Relaxed crystal structures

SnBr2 (Pnma), relaxed in optB86b-vdW:
{"group": "Pnma", "cell": {"a": 8.457, "b": 4.184, "c": 10.432}, "sites": [["Sn", "4c", 0.1346, 0.25, 0.1668], ["Br", "4c", 0.0129, 0.25, 0.6804], ["Br", "4c", 0.3307, 0.25, 0.4487]]}

SiBr2 (Pnma), relaxed in optB86b-vdW:
{"group": "Pnma", "cell": {"a": 13.879, "b": 3.992, "c": 6.991}, "sites": [["Si", "4c", 0.0434, 0.25, 0.03], ["Br", "4c", 0.0859, 0.25, 0.3378], ["Br", "4c", 0.1748, 0.25, 0.8442]]}

SiCl2 (Pnma), relaxed in optB86b-vdW:
{"group": "Pnma", "cell": {"a": 13.076, "b": 3.966, "c": 6.563}, "sites": [["Si", "4c", 0.0459, 0.25, 0.0338], ["Cl", "4c", 0.0857, 0.25, 0.3377], ["Cl", "4c", 0.1764, 0.25, 0.8564]]}

SiBr2 (Pnma), relaxed in optB86b-vdW:
{"group": "Pnma", "cell": {"a": 6.847, "b": 4.004, "c": 13.623}, "sites": [["Si", "4c", 0.0893, 0.25, 0.012], ["Br", "4c", 0.3357, 0.25, 0.9045], ["Br", "4c", 0.1958, 0.25, 0.1674]]}

SiI2 (Pnma), relaxed in optB86b-vdW:
{"group": "Pnma", "cell": {"a": 7.269, "b": 4.105, "c": 14.888}, "sites": [["Si", "4c", 0.0825, 0.25, 0.0112], ["I", "4c", 0.3397, 0.25, 0.9031], ["I", "4c", 0.1864, 0.25, 0.1696]]}

SiBr3 (R-3), relaxed in optB86b-vdW:
{"group": "R-3", "cell": {"a": 6.582, "c": 21.198}, "sites": [["Si", "6c", 0, 0, 0.0551], ["Br", "18f", 0.3185, 0.3231, 0.0879]]}

HgCl2 (Pnma), relaxed in optB86b-vdW:
{"group": "Pnma", "cell": {"a": 12.639, "b": 5.998, "c": 4.298}, "sites": [["Hg", "4c", 0.126, 0.25, 0.036], ["Cl", "4c", 0.2705, 0.25, 0.3672], ["Cl", "4c", 0.9825, 0.25, 0.7018]]}

SiBr2 (Pnma), relaxed in r2SCAN+rVV10:
{"group": "Pnma", "cell": {"a": 6.846, "b": 3.982, "c": 13.602}, "sites": [["Si", "4c", 0.0891, 0.25, 0.0119], ["Br", "4c", 0.3331, 0.25, 0.9048], ["Br", "4c", 0.1953, 0.25, 0.1661]]}
